Relaxed structures from a DFT study of C on Ga's site at the Ga core of the 30° Shockley partial in GaAs (F-43m)

They can include metastable forms and reference structures, such as a clean host or a free molecule. Learned potentials proposed many of the starting structures, and made any amorphous part.

The defect in the dipole's cell (As288CGa287, charge +1), relaxed in r2SCAN:
576
Lattice="21.4436 -19.6645 0.9696 20.3312 19.6645 -0.8532 0 0 16.0337" pbc="T T T"
As 12.493 9.408 -0.365
Ga 28.727 10.211 -0.29
As 17.194 6.135 -0.187
As 24.149 6.124 -0.156
Ga 19.515 6.944 -0.155
Ga 26.452 6.939 -0.21
As 19.487 9.397 -0.167
As 26.426 9.388 -0.212
Ga 14.826 10.219 -0.237
Ga 21.804 10.208 -0.161
As 14.853 12.684 -0.212
Ga 24.114 13.476 -0.153
Ga 17.261 3.683 -0.121
As 21.804 12.662 -0.125
Ga 17.186 13.492 -0.136
As 17.246 15.948 -0.053
As 24.134 15.93 -0.077
Ga 22.04 0.4 0.043
Ga 19.579 16.778 -0.022
As 12.972 -0.46 0.141
Ga 15.218 0.412 0.051
Ga 26.89 -2.845 0.243
Ga 12.99 -2.922 0.288
As 31.596 -3.589 0.382
Ga 10.732 -6.311 0.47
Ga 31.614 -6.079 0.493
As 10.759 -3.901 0.476
As 8.396 -7.019 0.594
Ga 6.1 -2.908 0.719
Ga 33.881 -2.756 0.899
As 6.134 -0.432 0.86
Ga 3.895 0.441 0.967
As 41.203 -0.422 1.097
Ga 38.916 0.421 1.15
As 4.218 2.883 1.205
Ga 6.58 3.685 1.268
As 6.636 6.144 1.369
As 33.866 -0.217 1.479
Ga 34.467 3.657 1.544
As 34.491 6.119 1.548
Ga 8.982 6.929 1.556
Ga 11.329 10.251 1.613
As 11.427 2.806 1.682
As 13.688 6.13 1.719
Ga 29.911 6.977 1.659
As 29.898 9.417 1.689
As 9.58 -0.626 1.764
As 32.174 2.691 1.778
Ga 13.743 3.673 1.796
Ga 27.662 3.693 1.843
As 27.618 6.142 1.786
Ga 16.015 6.949 1.802
Ga 22.989 6.939 1.849
As 15.998 9.407 1.78
As 22.96 9.391 1.84
Ga 18.324 10.216 1.835
Ga 25.269 10.202 1.801
As 25.262 12.652 1.833
As 18.433 2.858 1.907
As 25.377 2.858 1.903
Ga 20.744 3.673 1.916
As 20.678 6.125 1.858
As 18.337 12.674 1.871
Ga 20.658 13.488 1.891
As 23.241 -0.418 2.043
As 30.389 -0.209 2.009
Ga 25.543 0.408 2.001
As 20.705 15.944 1.975
Ga 23.022 16.774 1.957
As 16.284 -0.417 2.112
Ga 11.765 0.392 2.075
Ga 18.583 0.409 2.067
As 18.735 -16.783 2.212
Ga 21.049 -15.949 2.176
As 21.052 -3.686 2.19
Ga 16.413 -2.87 2.216
Ga 23.365 -2.869 2.19
As 21.112 -13.494 2.253
Ga 16.476 -12.707 2.318
Ga 23.435 -12.672 2.262
As 16.491 -10.248 2.337
As 23.464 -10.212 2.29
Ga 18.804 -9.418 2.292
Ga 25.792 -9.39 2.333
As 18.79 -6.962 2.274
As 25.802 -6.921 2.307
Ga 21.104 -6.141 2.257
As 14.12 -3.708 2.307
As 28.126 -3.594 2.29
Ga 14.159 -6.162 2.352
Ga 28.135 -6.081 2.377
Ga 9.557 -3.015 2.408
Ga 30.477 -2.733 2.356
C 32.179 0.712 2.366
As 30.45 -10.257 2.482
Ga 11.878 -9.447 2.466
As 11.864 -7.005 2.495
As 32.794 -6.934 2.527
Ga 7.237 -6.21 2.614
Ga 35.128 -6.132 2.737
As 7.252 -3.764 2.669
Ga 7.489 0.41 2.747
As 35.178 -3.657 2.819
Ga 37.543 -2.884 2.925
As 2.818 -0.425 2.975
Ga 0.533 0.423 3.035
As 37.748 -0.428 3.121
Ga 35.488 0.418 3.271
As 7.794 2.824 3.26
As 35.653 2.878 3.497
Ga 10.169 3.584 3.608
As 10.163 6.071 3.593
Ga 33.379 6.983 3.561
As 12.494 9.407 3.646
Ga 31.052 3.809 3.687
As 31.061 6.223 3.653
Ga 12.492 6.93 3.697
Ga 28.741 10.209 3.715
As 14.927 2.853 3.844
As 28.805 2.889 3.848
As 17.188 6.128 3.823
Ga 26.458 6.953 3.797
As 19.487 9.397 3.842
As 26.431 9.401 3.795
Ga 14.822 10.231 3.768
Ga 21.805 10.212 3.849
As 14.839 12.701 3.792
As 21.916 2.855 3.929
Ga 17.252 3.673 3.892
Ga 24.214 3.676 3.903
As 24.156 6.128 3.851
Ga 19.51 6.942 3.856
As 21.814 12.669 3.883
Ga 17.175 13.495 3.876
Ga 24.129 13.486 3.856
As 24.178 15.945 3.93
As 26.685 -0.41 4.028
Ga 22.074 0.405 4.037
Ga 28.964 0.431 3.967
As 17.223 15.953 3.968
Ga 19.555 16.777 3.991
As 19.778 -0.416 4.061
Ga 15.061 0.408 4.086
As 22.181 -16.781 4.175
Ga 24.513 -15.952 4.185
Ga 17.613 -15.945 4.239
As 17.584 -3.692 4.216
As 24.551 -3.68 4.216
Ga 19.886 -2.868 4.183
As 12.735 -0.439 4.198
As 17.646 -13.495 4.304
As 24.585 -13.495 4.27
Ga 19.958 -12.673 4.265
Ga 26.917 -12.683 4.332
As 19.972 -10.22 4.293
Ga 22.29 -9.402 4.289
As 15.331 -6.97 4.34
As 22.278 -6.948 4.269
Ga 17.635 -6.144 4.279
Ga 24.6 -6.134 4.293
Ga 12.942 -2.888 4.3
Ga 26.869 -2.853 4.251
As 13.05 -10.249 4.436
As 26.954 -10.219 4.351
Ga 15.35 -9.418 4.35
As 29.305 -6.927 4.407
As 31.688 -3.598 4.41
Ga 29.286 -9.405 4.457
Ga 10.673 -6.148 4.487
Ga 31.635 -6.085 4.499
As 10.638 -3.667 4.5
As 8.388 -7.005 4.602
Ga 32.287 0.671 4.587
Ga 6.168 -2.908 4.722
As 6.407 -0.442 4.819
Ga 34.05 -2.86 4.851
Ga 4.08 0.415 4.939
As 41.123 -0.421 5.123
As 34.33 -0.432 5.229
Ga 38.831 0.42 5.193
As 4.245 2.872 5.204
Ga 6.595 3.674 5.261
As 6.646 6.137 5.365
Ga 34.509 3.774 5.486
As 34.535 6.205 5.548
As 32.242 2.929 5.582
Ga 8.986 6.929 5.557
Ga 11.328 10.252 5.624
As 11.385 2.783 5.714
As 13.676 6.114 5.733
Ga 29.911 6.974 5.696
As 29.898 9.415 5.705
Ga 13.723 3.649 5.814
Ga 27.644 3.704 5.838
As 27.613 6.149 5.796
Ga 16.007 6.941 5.81
As 15.993 9.403 5.785
As 22.958 9.389 5.849
Ga 18.321 10.212 5.842
Ga 25.267 10.198 5.813
As 25.256 12.647 5.849
As 30.317 -0.327 5.883
As 18.438 2.859 5.914
As 25.365 2.858 5.915
Ga 20.748 3.674 5.924
As 20.68 6.126 5.866
Ga 22.99 6.938 5.856
As 18.337 12.67 5.875
Ga 20.659 13.489 5.895
Ga 18.601 0.409 6.039
Ga 25.517 0.408 6.029
As 20.708 15.946 5.973
Ga 23.027 16.78 5.951
As 16.308 -0.422 6.059
As 23.222 -0.418 6.063
As 18.72 -16.786 6.231
Ga 21.037 -15.953 6.193
As 21.051 -3.683 6.202
Ga 16.415 -2.875 6.209
Ga 23.363 -2.868 6.2
As 21.102 -13.497 6.263
Ga 16.509 -12.661 6.323
Ga 23.424 -12.674 6.273
As 16.508 -10.214 6.349
As 23.454 -10.217 6.298
Ga 18.817 -9.401 6.303
Ga 25.781 -9.402 6.343
As 18.795 -6.949 6.287
As 25.784 -6.942 6.313
Ga 14.165 -6.166 6.345
Ga 21.108 -6.135 6.268
As 14.123 -3.713 6.284
As 28.09 -3.649 6.285
Ga 30.414 -2.769 6.301
Ga 11.627 0.381 6.273
Ga 11.879 -9.451 6.44
As 11.868 -7.01 6.436
Ga 28.113 -6.115 6.384
As 30.45 -10.258 6.488
As 32.792 -6.935 6.546
Ga 7.23 -6.222 6.633
Ga 9.524 -3.013 6.626
As 7.225 -3.781 6.716
Ga 35.128 -6.145 6.772
As 35.175 -3.684 6.881
As 2.852 -0.417 6.913
Ga 37.52 -2.871 6.956
Ga 0.56 0.422 6.989
Ga 7.343 0.429 6.95
As 37.646 -0.406 7.184
As 9.513 -0.619 7.257
Ga 35.347 0.474 7.324
As 7.754 2.849 7.29
As 35.585 2.919 7.484
Ga 10.146 3.601 7.631
As 10.152 6.081 7.604
Ga 33.374 6.997 7.572
Ga 31.086 3.688 7.653
As 31.084 6.147 7.66
Ga 12.487 6.932 7.707
As 12.493 9.407 7.655
Ga 28.73 10.207 7.724
As 28.809 2.884 7.825
As 17.193 6.139 7.832
Ga 26.454 6.942 7.812
As 26.427 9.389 7.806
Ga 14.826 10.219 7.781
As 14.85 12.682 7.809
Ga 29.031 0.447 7.872
As 14.949 2.852 7.852
As 21.912 2.852 7.942
Ga 17.261 3.686 7.898
Ga 24.212 3.673 7.917
As 24.151 6.123 7.862
Ga 19.515 6.945 7.865
As 19.485 9.4 7.852
Ga 21.803 10.21 7.859
As 21.8 12.665 7.895
Ga 17.182 13.493 7.882
Ga 24.112 13.477 7.867
As 24.13 15.932 7.943
As 26.728 -0.409 8.014
As 17.241 15.95 7.97
Ga 19.573 16.78 7.997
As 19.739 -0.414 8.077
Ga 15.22 0.412 8.071
Ga 22.043 0.401 8.052
As 22.189 -16.784 8.177
Ga 17.575 -15.952 8.248
Ga 24.52 -15.957 8.185
As 17.568 -3.685 8.227
As 24.55 -3.682 8.222
Ga 19.874 -2.866 8.192
Ga 26.868 -2.857 8.248
As 12.973 -0.459 8.16
As 17.639 -13.497 8.314
As 24.586 -13.501 8.27
Ga 19.952 -12.679 8.277
Ga 26.921 -12.697 8.334
As 19.972 -10.223 8.302
Ga 22.289 -9.407 8.3
As 22.277 -6.951 8.278
Ga 17.625 -6.138 8.289
Ga 24.598 -6.138 8.3
Ga 12.992 -2.922 8.305
As 13.031 -10.221 8.448
As 26.952 -10.231 8.357
Ga 15.341 -9.411 8.362
As 15.317 -6.96 8.352
As 29.296 -6.937 8.416
As 31.642 -3.582 8.4
Ga 29.284 -9.413 8.465
Ga 10.734 -6.311 8.486
Ga 31.621 -6.067 8.507
As 10.761 -3.901 8.493
As 8.398 -7.022 8.609
Ga 6.098 -2.91 8.74
Ga 33.993 -2.811 8.879
As 6.128 -0.434 8.88
Ga 3.886 0.438 8.987
As 41.19 -0.419 9.11
Ga 38.898 0.419 9.167
As 4.214 2.88 9.224
As 34.16 -0.371 9.302
Ga 6.578 3.683 9.286
As 6.633 6.142 9.387
Ga 34.483 3.756 9.53
As 34.528 6.194 9.557
Ga 8.979 6.927 9.573
Ga 11.325 10.254 9.631
As 11.426 2.806 9.7
As 32.19 2.984 9.681
As 13.688 6.131 9.737
Ga 29.917 6.974 9.678
As 29.901 9.415 9.704
As 9.579 -0.627 9.783
Ga 13.743 3.674 9.814
As 27.625 6.131 9.8
Ga 16.014 6.953 9.822
As 15.994 9.412 9.803
Ga 25.272 10.202 9.821
As 30.046 -0.411 9.945
As 18.436 2.858 9.926
As 25.385 2.854 9.919
Ga 20.747 3.671 9.936
Ga 27.678 3.678 9.86
As 20.681 6.124 9.877
Ga 22.994 6.936 9.869
As 22.962 9.389 9.858
Ga 18.321 10.22 9.854
As 18.331 12.678 9.893
As 25.264 12.651 9.851
Ga 20.652 13.492 9.91
Ga 25.534 0.404 10.012
As 20.696 15.949 9.997
Ga 23.015 16.775 9.977
As 16.292 -0.415 10.131
As 23.235 -0.42 10.057
Ga 11.765 0.392 10.093
Ga 18.594 0.409 10.087
As 18.718 -16.786 10.228
Ga 21.035 -15.957 10.194
As 21.05 -3.684 10.205
Ga 16.417 -2.868 10.234
Ga 23.362 -2.871 10.204
As 21.104 -13.502 10.27
Ga 16.501 -12.665 10.332
Ga 23.425 -12.685 10.279
As 23.45 -10.229 10.307
Ga 18.815 -9.403 10.308
Ga 25.774 -9.416 10.349
As 18.794 -6.951 10.291
As 25.768 -6.959 10.321
Ga 21.106 -6.137 10.273
As 14.123 -3.706 10.324
As 28.053 -3.681 10.296
Ga 30.37 -2.824 10.325
As 16.506 -10.217 10.353
Ga 14.161 -6.16 10.37
Ga 28.092 -6.138 10.391
Ga 9.558 -3.018 10.425
Ga 32.169 0.645 10.371
As 30.447 -10.26 10.499
Ga 11.88 -9.444 10.485
As 11.866 -7.002 10.513
As 32.789 -6.933 10.548
Ga 7.241 -6.219 10.634
As 7.253 -3.771 10.687
Ga 35.129 -6.148 10.773
Ga 7.487 0.41 10.764
As 35.181 -3.69 10.864
Ga 37.536 -2.889 10.956
As 2.802 -0.423 10.996
Ga 0.509 0.421 11.059
As 37.775 -0.436 11.168
Ga 35.503 0.376 11.27
As 7.794 2.824 11.277
As 35.61 2.861 11.484
Ga 10.169 3.585 11.625
As 10.162 6.072 11.611
Ga 33.382 6.991 11.58
Ga 31.077 3.84 11.697
As 31.058 6.25 11.695
Ga 12.491 6.932 11.715
As 12.491 9.41 11.665
Ga 28.75 10.191 11.742
As 28.839 2.86 11.849
As 17.188 6.128 11.84
Ga 26.47 6.947 11.813
As 26.436 9.395 11.813
Ga 14.819 10.234 11.797
As 14.833 12.704 11.833
As 14.928 2.852 11.861
As 21.925 2.853 11.949
Ga 17.253 3.672 11.909
Ga 24.225 3.668 11.922
As 24.165 6.122 11.869
Ga 19.51 6.941 11.872
As 19.488 9.397 11.857
Ga 21.806 10.212 11.864
As 21.814 12.669 11.898
Ga 17.169 13.498 11.902
Ga 24.129 13.486 11.872
As 24.177 15.945 11.945
Ga 28.909 0.384 11.971
As 17.212 15.955 12.003
Ga 19.545 16.779 12.018
As 19.793 -0.415 12.085
As 26.635 -0.426 12.066
Ga 15.063 0.407 12.103
Ga 22.095 0.404 12.067
As 22.17 -16.784 12.195
Ga 24.505 -15.956 12.204
As 17.588 -3.688 12.235
As 24.533 -3.693 12.234
Ga 19.891 -2.867 12.203
As 12.737 -0.44 12.215
Ga 17.572 -15.959 12.252
As 17.64 -13.503 12.318
As 24.579 -13.5 12.288
Ga 19.951 -12.681 12.283
As 19.967 -10.226 12.31
Ga 22.284 -9.41 12.307
As 22.268 -6.956 12.287
Ga 17.639 -6.14 12.298
Ga 24.588 -6.147 12.31
Ga 12.943 -2.89 12.317
Ga 26.847 -2.87 12.262
Ga 26.913 -12.688 12.35
As 26.948 -10.226 12.368
Ga 15.354 -9.411 12.37
As 15.334 -6.964 12.359
As 29.295 -6.937 12.421
As 31.652 -3.586 12.406
As 13.054 -10.242 12.457
Ga 29.282 -9.411 12.475
Ga 10.675 -6.152 12.507
Ga 31.622 -6.07 12.512
As 10.64 -3.671 12.518
As 8.393 -7.019 12.624
Ga 6.168 -2.909 12.738
As 6.404 -0.443 12.834
Ga 32.251 0.634 12.845
Ga 34.025 -2.851 12.875
Ga 4.076 0.414 12.954
As 41.106 -0.42 13.164
Ga 38.806 0.417 13.248
As 4.244 2.871 13.22
As 34.357 -0.438 13.299
Ga 6.594 3.675 13.278
As 6.645 6.138 13.383
Ga 34.502 3.759 13.503
As 32.231 2.949 13.64
As 34.535 6.194 13.564
Ga 8.985 6.93 13.575
Ga 11.326 10.259 13.64
As 11.385 2.783 13.73
As 13.676 6.113 13.748
As 29.904 9.397 13.745
Ga 13.723 3.648 13.83
Ga 27.669 3.69 13.831
As 27.621 6.138 13.816
Ga 16.007 6.938 13.828
Ga 29.925 6.948 13.751
As 15.995 9.399 13.804
Ga 25.269 10.196 13.827
As 30.248 -0.352 13.938
As 18.441 2.857 13.93
As 25.384 2.854 13.937
Ga 20.75 3.672 13.94
As 20.681 6.124 13.881
Ga 22.993 6.936 13.869
As 22.96 9.387 13.863
Ga 18.323 10.211 13.859
As 25.257 12.645 13.864
As 18.34 12.668 13.892
Ga 20.661 13.487 13.911
As 20.712 15.943 13.989
Ga 23.029 16.78 13.967
As 16.311 -0.423 14.077
As 23.244 -0.417 14.107
Ga 18.604 0.408 14.056
Ga 25.549 0.405 14.087
As 18.699 -16.787 14.247
Ga 21.023 -15.956 14.211
As 21.055 -3.682 14.224
Ga 16.416 -2.876 14.227
Ga 23.369 -2.868 14.225
As 21.096 -13.501 14.282
Ga 16.506 -12.665 14.337
Ga 23.418 -12.678 14.291
As 23.449 -10.221 14.316
Ga 18.817 -9.402 14.321
As 18.795 -6.95 14.307
As 25.776 -6.948 14.33
Ga 21.109 -6.135 14.288
As 14.123 -3.715 14.303
As 28.068 -3.663 14.299
Ga 30.38 -2.783 14.31
Ga 11.627 0.381 14.288
As 16.507 -10.217 14.367
Ga 25.776 -9.408 14.36
Ga 14.165 -6.168 14.365
Ga 28.102 -6.125 14.394
As 30.449 -10.256 14.507
Ga 11.88 -9.458 14.464
As 11.869 -7.015 14.457
As 32.785 -6.925 14.56
Ga 7.232 -6.225 14.648
Ga 9.524 -3.014 14.642
As 7.226 -3.783 14.73
Ga 35.113 -6.116 14.809
As 35.134 -3.638 14.935
As 2.857 -0.417 14.932
Ga 37.497 -2.861 14.988
Ga 0.567 0.422 15.01
Ga 7.345 0.429 14.964
As 9.514 -0.619 15.27
As 37.598 -0.399 15.265
As 7.755 2.85 15.305
Ga 35.262 0.48 15.402
As 35.579 2.912 15.511
Ga 10.147 3.601 15.647
As 10.153 6.082 15.621
Ga 33.373 6.971 15.594
Ga 31.113 3.595 15.72
As 31.102 6.082 15.731
Ga 12.488 6.932 15.722
Ga 29.128 0.482 15.95
As 14.949 2.851 15.867
As 28.805 2.897 15.853
Ga 24.215 3.674 15.929
As 21.914 2.851 15.958
As 19.737 -0.416 16.097
As 26.811 -0.397 16.089
As 22.19 -16.783 16.191
Ga 24.521 -15.955 16.2
As 17.567 -3.688 16.246
As 24.566 -3.672 16.247
Ga 19.873 -2.868 16.211
Ga 17.575 -15.957 16.274
As 17.632 -13.503 16.331
As 24.587 -13.499 16.286
Ga 19.948 -12.68 16.297
As 19.972 -10.224 16.32
Ga 22.29 -9.403 16.319
As 22.284 -6.947 16.298
Ga 17.622 -6.143 16.308
Ga 24.607 -6.129 16.321
Ga 26.922 -12.694 16.352
As 26.952 -10.228 16.374
Ga 15.338 -9.422 16.381
As 15.315 -6.969 16.371
As 29.291 -6.932 16.431
As 13.03 -10.242 16.47
Ga 29.282 -9.411 16.485
